Relaxed structures from a DFT study of Mg on Si's site in Si3N4 (P63/m)

They can include metastable forms and reference structures, such as a clean host or a free molecule. Learned potentials proposed many of the starting structures, and made any amorphous part.

A periodic cell (MgN96Si71, charge -2), relaxed in DD-r2SCAN (24.8% exact exchange):
168
Lattice="0 -13.1054 0 11.3496 -6.5527 0 -3.7832 6.5527 11.5686" pbc="T T T"
N 8.578 -15.282 0.734
Si 5.363 -14.626 0.732
Si 9.966 -14.222 0.747
N 5.191 -12.905 0.73
N 1.372 -11.148 0.718
Si -0.211 -10.432 0.71
Si 7.358 -10.425 0.734
N 4.813 -8.741 0.728
N 7.559 -8.719 0.716
Si 1.582 -8.06 0.713
Si 9.147 -8.061 0.726
Si 6.183 -7.699 0.711
N 1.425 -6.34 0.729
N 8.963 -6.35 0.73
N 5.14 -4.602 0.72
Si 3.566 -3.9 0.72
N 3.78 -2.194 0.749
N 1.01 -2.147 0.731
Si 2.418 -1.155 0.737
N 8.945 -11.05 0.763
N 0 -8.73 0.752
N 6.15 -6.755 2.149
N 10.338 -17.495 2.166
Si 7.78 -15.767 2.169
N 6.196 -15.069 2.18
N 2.384 -13.308 2.177
N 9.925 -13.307 2.23
Si 5.159 -11.956 2.171
Si 2.196 -11.592 2.165
Si 9.759 -11.594 2.179
N 3.78 -10.927 2.165
N 6.551 -10.938 2.176
Si 3.989 -9.22 2.166
N 2.416 -8.513 2.167
N 9.984 -8.502 2.173
Si 1.372 -5.404 2.167
Si 8.94 -5.401 2.169
Si 5.979 -5.039 2.164
N -0.001 -4.369 2.176
N 2.763 -4.38 2.172
N 7.562 -4.371 2.184
Si 0.205 -2.662 2.168
N 8.577 -15.281 3.629
Si 5.368 -14.615 3.621
Si 9.966 -14.256 3.639
N 5.185 -12.899 3.617
N 1.364 -11.143 3.611
N 8.935 -11.134 3.634
Si -0.215 -10.44 3.611
Si 7.357 -10.441 3.624
N -0.004 -8.735 3.626
N 4.794 -8.731 3.605
N 7.563 -8.734 3.596
Si 1.581 -8.067 3.61
Si 9.147 -8.062 3.617
Si 6.181 -7.703 3.589
N 1.407 -6.348 3.616
N 8.968 -6.346 3.615
N 5.148 -4.581 3.603
Si 3.573 -3.887 3.613
N 1.013 -2.166 3.613
N 3.781 -2.179 3.625
Si 2.406 -1.148 3.619
N 3.78 -10.923 5.044
N 6.14 -6.756 5
Si 5.158 -11.952 5.065
Si 2.197 -11.589 5.058
N 6.556 -10.942 5.068
Si 3.996 -9.212 5.065
N 2.411 -8.519 5.052
N -1.4 -6.756 5.08
Si 1.376 -5.404 5.06
Si 8.937 -5.405 5.063
Si -1.587 -5.04 5.074
Si 5.974 -5.043 5.057
N 0 -4.371 5.061
N 2.765 -4.381 5.058
N 7.562 -4.372 5.065
Si 0.207 -2.664 5.058
Si 7.771 -2.667 5.07
N -1.365 -1.957 5.058
N 6.2 -1.951 5.064
N 2.37 -0.201 5.059
N -1.019 2.168 5.055
N 8.576 -15.256 6.509
N 5.179 -12.902 6.502
N 1.356 -11.157 6.5
N 8.941 -11.145 6.522
Si -0.218 -10.454 6.507
Si 7.357 -10.431 6.524
N -0.004 -8.748 6.493
N 4.795 -8.729 6.499
N 7.568 -8.73 6.475
Si 1.579 -8.074 6.5
Si 9.15 -8.06 6.514
Si -1.367 -7.71 6.511
Si 6.183 -7.67 6.484
N 1.409 -6.352 6.502
N 8.991 -6.341 6.502
N 5.16 -4.499 6.472
Si 3.574 -3.871 6.5
N 1.03 -2.185 6.494
N 3.776 -2.165 6.509
Si 5.365 -1.508 6.51
Si 2.401 -1.144 6.505
N 6.211 -6.634 7.75
N 3.769 -10.947 7.91
N 2.386 -8.537 7.933
N -1.36 -6.774 7.95
Si 5.995 -5.017 7.917
N 0.013 -4.38 7.95
Si 0.223 -2.67 7.945
N -1.315 -1.928 7.935
Si 2.196 1.505 7.947
Si 5.156 -11.951 7.951
N 6.566 -10.972 7.953
Si 3.987 -9.223 7.97
Si 1.391 -5.411 7.954
Si -1.569 -5.064 7.959
N 2.784 -4.39 7.95
N 7.581 -4.323 7.96
Si 7.781 -2.635 7.962
N 6.202 -1.936 7.956
N 2.357 -0.214 7.952
Si -2.434 1.147 7.958
N -1.019 2.163 7.953
Si 7.397 -10.464 9.401
N 7.733 -8.865 9.397
N 4.682 -8.802 9.401
N 0.006 -8.747 9.403
Si 1.6 -8.083 9.401
Si -1.352 -7.7 9.407
Mg 6.234 -7.641 9.4
N 1.422 -6.358 9.4
N -2.404 -4.713 9.404
N 5.177 -4.573 9.401
Si 3.601 -3.902 9.401
N 1.031 -2.195 9.396
N 3.786 -2.186 9.398
Si -2.178 -1.537 9.398
Si 5.364 -1.501 9.402
Si 2.407 -1.161 9.394
N -2.381 0.2 9.4
N 5.165 0.209 9.4
N 1.365 1.952 9.396
Si -0.213 2.653 9.398
N -2.769 4.431 9.404
Si 5.155 -11.952 10.85
N 6.566 -10.972 10.848
Si 3.987 -9.223 10.831
Si 1.391 -5.411 10.846
Si -1.57 -5.064 10.848
N 0.013 -4.38 10.848
N 7.582 -4.322 10.847
Si 0.222 -2.671 10.847
Si 7.782 -2.634 10.845
N 6.202 -1.936 10.847
N 2.357 -0.215 10.834
Si -2.434 1.148 10.841
Si 2.196 1.505 10.844
N -1.02 2.165 10.844
N 3.769 -10.948 10.888
N 2.386 -8.537 10.868
N -1.359 -6.774 10.866
Si 5.995 -5.016 10.886
N 2.785 -4.391 10.851
N -1.316 -1.929 10.861
N 6.21 -6.633 11.049

A periodic cell (MgN96Si71, charge -1, net moment 1 μB), relaxed in r2SCAN:
168
Lattice="0 -13.173 0 11.4081 -6.5865 0 -3.8027 6.5865 11.6245" pbc="T T T"
N 8.623 -15.362 0.733
Si 5.391 -14.7 0.736
Si 10.002 -14.288 0.741
N 5.22 -12.971 0.734
N 1.383 -11.208 0.72
Si -0.206 -10.503 0.714
Si 7.395 -10.478 0.739
N 0.001 -8.778 0.665
N 4.83 -8.779 0.729
N 7.596 -8.763 0.729
Si 1.599 -8.091 0.716
Si 9.194 -8.105 0.732
Si 6.215 -7.736 0.717
N 1.435 -6.371 0.731
N 9.014 -6.382 0.733
N 5.165 -4.628 0.725
Si 3.586 -3.918 0.725
N 1.014 -2.154 0.736
N 3.8 -2.204 0.749
Si 2.43 -1.162 0.742
N 8.989 -11.108 0.766
N 10.393 -17.581 2.17
Si 7.818 -15.848 2.179
N 6.228 -15.146 2.19
N 2.397 -13.377 2.188
N 9.982 -13.379 2.231
Si 5.187 -12.017 2.182
Si 2.21 -11.655 2.18
Si 9.811 -11.654 2.187
N 3.8 -10.983 2.174
N 6.583 -10.99 2.19
Si 4.008 -9.268 2.176
N 2.422 -8.56 2.171
N 10.033 -8.549 2.186
N 6.185 -6.791 2.163
Si 1.382 -5.428 2.181
Si 8.984 -5.428 2.178
Si 6.01 -5.065 2.176
N 0 -4.392 2.185
N 2.778 -4.402 2.183
N 7.602 -4.393 2.193
Si 0.205 -2.675 2.18
N 8.621 -15.36 3.645
Si 5.396 -14.69 3.638
N 5.216 -12.964 3.636
N 1.371 -11.201 3.628
N 8.98 -11.197 3.649
Si -0.213 -10.496 3.626
Si 7.397 -10.497 3.642
N -0.003 -8.78 3.612
N 4.815 -8.772 3.622
N 7.602 -8.779 3.645
Si 1.59 -8.105 3.626
Si 9.195 -8.101 3.636
Si 6.21 -7.743 3.61
N 1.416 -6.381 3.633
N 9.019 -6.378 3.631
N 5.175 -4.609 3.623
Si 3.593 -3.907 3.631
N 1.014 -2.174 3.633
N 3.801 -2.19 3.642
Si 2.418 -1.155 3.638
Si 10.015 -14.331 3.652
N 6.178 -6.794 5.032
Si 5.183 -12.013 5.089
Si 2.208 -11.649 5.083
N 3.799 -10.978 5.07
N 6.59 -10.993 5.097
Si 4.014 -9.26 5.088
N 2.422 -8.564 5.074
N -1.404 -6.793 5.1
Si 1.385 -5.432 5.085
Si 8.985 -5.429 5.084
Si -1.591 -5.071 5.093
Si 6.006 -5.068 5.082
N 0 -4.394 5.087
N 2.779 -4.402 5.083
N 7.603 -4.395 5.092
Si 0.207 -2.679 5.083
Si 7.81 -2.679 5.094
N -1.379 -1.971 5.089
N 6.232 -1.961 5.089
N 2.383 -0.201 5.085
N -1.023 2.181 5.076
N 8.62 -15.332 6.539
N 5.211 -12.968 6.534
N 1.362 -11.214 6.532
Si -0.217 -10.506 6.536
N -0.004 -8.793 6.516
N 4.819 -8.774 6.533
Si 1.586 -8.115 6.53
Si 9.205 -8.091 6.545
Si -1.375 -7.751 6.539
Si 6.2 -7.702 6.523
N 1.418 -6.385 6.534
N 9.041 -6.372 6.534
N 5.185 -4.522 6.504
Si 3.592 -3.89 6.531
N 1.028 -2.189 6.529
N 3.793 -2.175 6.542
Si 5.392 -1.518 6.54
Si 2.414 -1.148 6.537
N 8.99 -11.207 6.552
Si 7.401 -10.503 6.554
N 7.607 -8.778 6.597
N 6.251 -6.659 7.792
N 3.785 -11.006 7.947
Si 5.168 -12.021 7.989
N 6.601 -11.034 7.995
Si 3.999 -9.275 8.007
N 2.398 -8.581 7.971
N -1.368 -6.81 7.987
Si 1.405 -5.443 7.992
Si -1.567 -5.097 7.99
Si 6.025 -5.031 7.954
N 0.017 -4.405 7.99
N 2.797 -4.41 7.989
N 7.621 -4.34 8
Si 0.234 -2.693 7.985
Si 7.821 -2.641 8.001
N -1.33 -1.951 7.98
N 6.232 -1.946 7.995
N 2.369 -0.214 7.992
Si -2.446 1.167 7.989
Si 2.202 1.512 7.986
N -1.023 2.176 7.99
Si 7.431 -10.595 9.446
N 4.709 -8.864 9.445
N 7.761 -8.903 9.444
N 0.006 -8.791 9.446
Si 1.606 -8.125 9.445
Mg 6.203 -7.646 9.445
N 1.433 -6.391 9.446
N -2.407 -4.725 9.448
N 5.202 -4.595 9.447
Si 3.618 -3.92 9.447
N 1.033 -2.2 9.442
N 3.804 -2.196 9.446
Si -2.13 -1.501 9.443
Si 5.391 -1.514 9.448
Si 2.421 -1.164 9.44
N -2.393 0.208 9.445
N 5.194 0.207 9.446
N 1.37 1.962 9.442
Si -0.213 2.669 9.443
N -2.784 4.459 9.45
Si -1.359 -7.742 9.451
Si 5.168 -12.022 10.902
N 3.785 -11.007 10.941
N 6.6 -11.034 10.897
Si 3.999 -9.275 10.883
N 2.399 -8.58 10.919
N -1.369 -6.81 10.916
Si 1.405 -5.443 10.9
Si -1.567 -5.096 10.906
Si 6.026 -5.03 10.939
N 0.016 -4.405 10.898
N 2.798 -4.411 10.905
N 7.621 -4.339 10.898
Si 0.234 -2.693 10.899
Si 7.822 -2.64 10.898
N -1.331 -1.951 10.906
N 6.232 -1.947 10.901
N 2.369 -0.215 10.888
Si -2.446 1.168 10.9
Si 2.202 1.511 10.898
N -1.024 2.177 10.896
N 6.25 -6.658 11.097

A periodic cell (MgN96Si71, charge -2), relaxed in r2SCAN:
168
Lattice="0 -13.173 0 11.4081 -6.5865 0 -3.8027 6.5865 11.6245" pbc="T T T"
N 8.622 -15.359 0.737
Si 5.391 -14.701 0.735
N 5.218 -12.972 0.733
N 1.379 -11.206 0.722
Si -0.212 -10.485 0.714
Si 7.396 -10.479 0.738
N 4.838 -8.786 0.732
N 7.598 -8.764 0.72
Si 1.591 -8.102 0.716
Si 9.195 -8.102 0.729
Si 6.215 -7.738 0.715
N 1.433 -6.373 0.732
N 9.01 -6.383 0.734
N 5.166 -4.626 0.723
Si 3.585 -3.92 0.723
N 1.015 -2.157 0.735
Si 2.43 -1.161 0.741
Si 10.017 -14.295 0.751
N 8.99 -11.108 0.767
N 0 -8.774 0.754
N 3.799 -2.205 0.752
N 10.392 -17.586 2.176
Si 7.821 -15.848 2.179
N 6.228 -15.146 2.191
N 2.396 -13.376 2.188
N 9.975 -13.375 2.241
Si 5.185 -12.017 2.181
Si 2.207 -11.651 2.176
Si 9.809 -11.653 2.19
N 3.8 -10.983 2.176
N 6.584 -10.995 2.187
Si 4.009 -9.267 2.176
N 2.429 -8.557 2.177
N 10.036 -8.546 2.183
N 6.181 -6.79 2.158
Si 1.379 -5.432 2.178
Si 8.986 -5.429 2.179
Si 6.01 -5.065 2.173
N -0.001 -4.391 2.187
N 2.777 -4.404 2.182
N 7.601 -4.393 2.194
Si 0.206 -2.675 2.178
N 8.621 -15.359 3.647
Si 5.396 -14.69 3.638
N 5.212 -12.965 3.635
N 1.37 -11.201 3.629
Si -0.217 -10.494 3.628
Si 7.395 -10.495 3.642
N -0.004 -8.78 3.643
N 4.819 -8.775 3.623
N 7.602 -8.778 3.614
Si 1.59 -8.108 3.627
Si 9.194 -8.103 3.634
Si 6.213 -7.742 3.606
N 1.415 -6.381 3.633
N 9.014 -6.379 3.632
N 5.174 -4.605 3.62
Si 3.592 -3.908 3.63
N 1.018 -2.176 3.63
N 3.801 -2.19 3.642
Si 2.418 -1.154 3.637
Si 10.017 -14.329 3.657
N 8.98 -11.191 3.652
N 6.171 -6.79 5.024
Si 5.185 -12.013 5.089
Si 2.208 -11.648 5.082
N 3.799 -10.979 5.069
N 6.59 -10.999 5.093
Si 4.017 -9.259 5.09
N 2.424 -8.563 5.077
N -1.408 -6.79 5.105
Si 1.383 -5.432 5.085
Si 8.983 -5.433 5.088
Si -1.595 -5.066 5.099
Si 6.004 -5.069 5.08
N 0 -4.394 5.085
N 2.779 -4.404 5.082
N 7.601 -4.395 5.09
Si 0.208 -2.677 5.082
Si 7.811 -2.68 5.094
N -1.372 -1.966 5.083
N 6.233 -1.96 5.089
N 2.382 -0.201 5.084
N -1.025 2.178 5.079
N 8.62 -15.334 6.54
N 5.207 -12.968 6.533
N 1.363 -11.214 6.532
Si -0.219 -10.508 6.538
N -0.004 -8.794 6.525
N 4.82 -8.773 6.531
N 7.606 -8.774 6.508
Si 1.587 -8.115 6.532
Si 9.197 -8.101 6.546
Si -1.374 -7.75 6.543
Si 6.215 -7.709 6.515
N 1.417 -6.385 6.533
N 9.037 -6.374 6.533
N 5.186 -4.522 6.503
Si 3.593 -3.891 6.531
N 1.036 -2.195 6.525
N 3.795 -2.176 6.54
Si 5.393 -1.515 6.541
Si 2.414 -1.15 6.536
N 8.987 -11.202 6.554
Si 7.395 -10.485 6.556
N 6.243 -6.669 7.789
N 3.788 -11.004 7.948
Si 5.182 -12.012 7.99
N 6.6 -11.028 7.993
Si 4.007 -9.27 8.01
N 2.399 -8.581 7.972
N -1.367 -6.809 7.988
Si 1.399 -5.439 7.992
Si -1.577 -5.09 7.998
Si 6.026 -5.044 7.954
N 0.014 -4.402 7.988
N 2.799 -4.413 7.988
N 7.62 -4.346 7.999
Si 0.224 -2.684 7.983
Si 7.821 -2.649 8.001
N -1.321 -1.937 7.973
N 6.234 -1.946 7.995
N 2.369 -0.215 7.991
Si -2.447 1.153 7.996
Si 2.208 1.513 7.986
N -1.025 2.173 7.992
Si 7.437 -10.517 9.447
N 7.772 -8.91 9.443
N 0.006 -8.792 9.449
N 4.707 -8.846 9.446
Si 1.607 -8.125 9.446
Mg 6.267 -7.681 9.445
N 1.431 -6.391 9.446
N -2.416 -4.737 9.449
N 5.203 -4.598 9.447
Si 3.62 -3.923 9.446
N 1.037 -2.206 9.441
N 3.806 -2.197 9.443
Si -2.189 -1.546 9.443
Si 5.392 -1.509 9.447
Si 2.419 -1.167 9.439
N -2.394 0.2 9.445
N 5.193 0.209 9.446
N 1.372 1.962 9.441
Si -0.214 2.666 9.444
N -2.783 4.455 9.449
Si -1.36 -7.74 9.452
Si 5.182 -12.013 10.902
N 3.788 -11.004 10.94
N 6.599 -11.028 10.9
Si 4.007 -9.27 10.883
N 2.399 -8.581 10.92
N -1.367 -6.809 10.918
Si 1.399 -5.439 10.899
Si -1.578 -5.09 10.901
Si 6.026 -5.043 10.939
N 0.013 -4.403 10.9
N 2.799 -4.415 10.904
N 7.621 -4.345 10.899
Si 0.224 -2.685 10.9
Si 7.822 -2.648 10.897
N -1.322 -1.938 10.913
N 6.235 -1.946 10.9
N 2.368 -0.215 10.886
Si -2.446 1.153 10.894
Si 2.207 1.512 10.896
N -1.025 2.175 10.896
N 6.242 -6.668 11.101
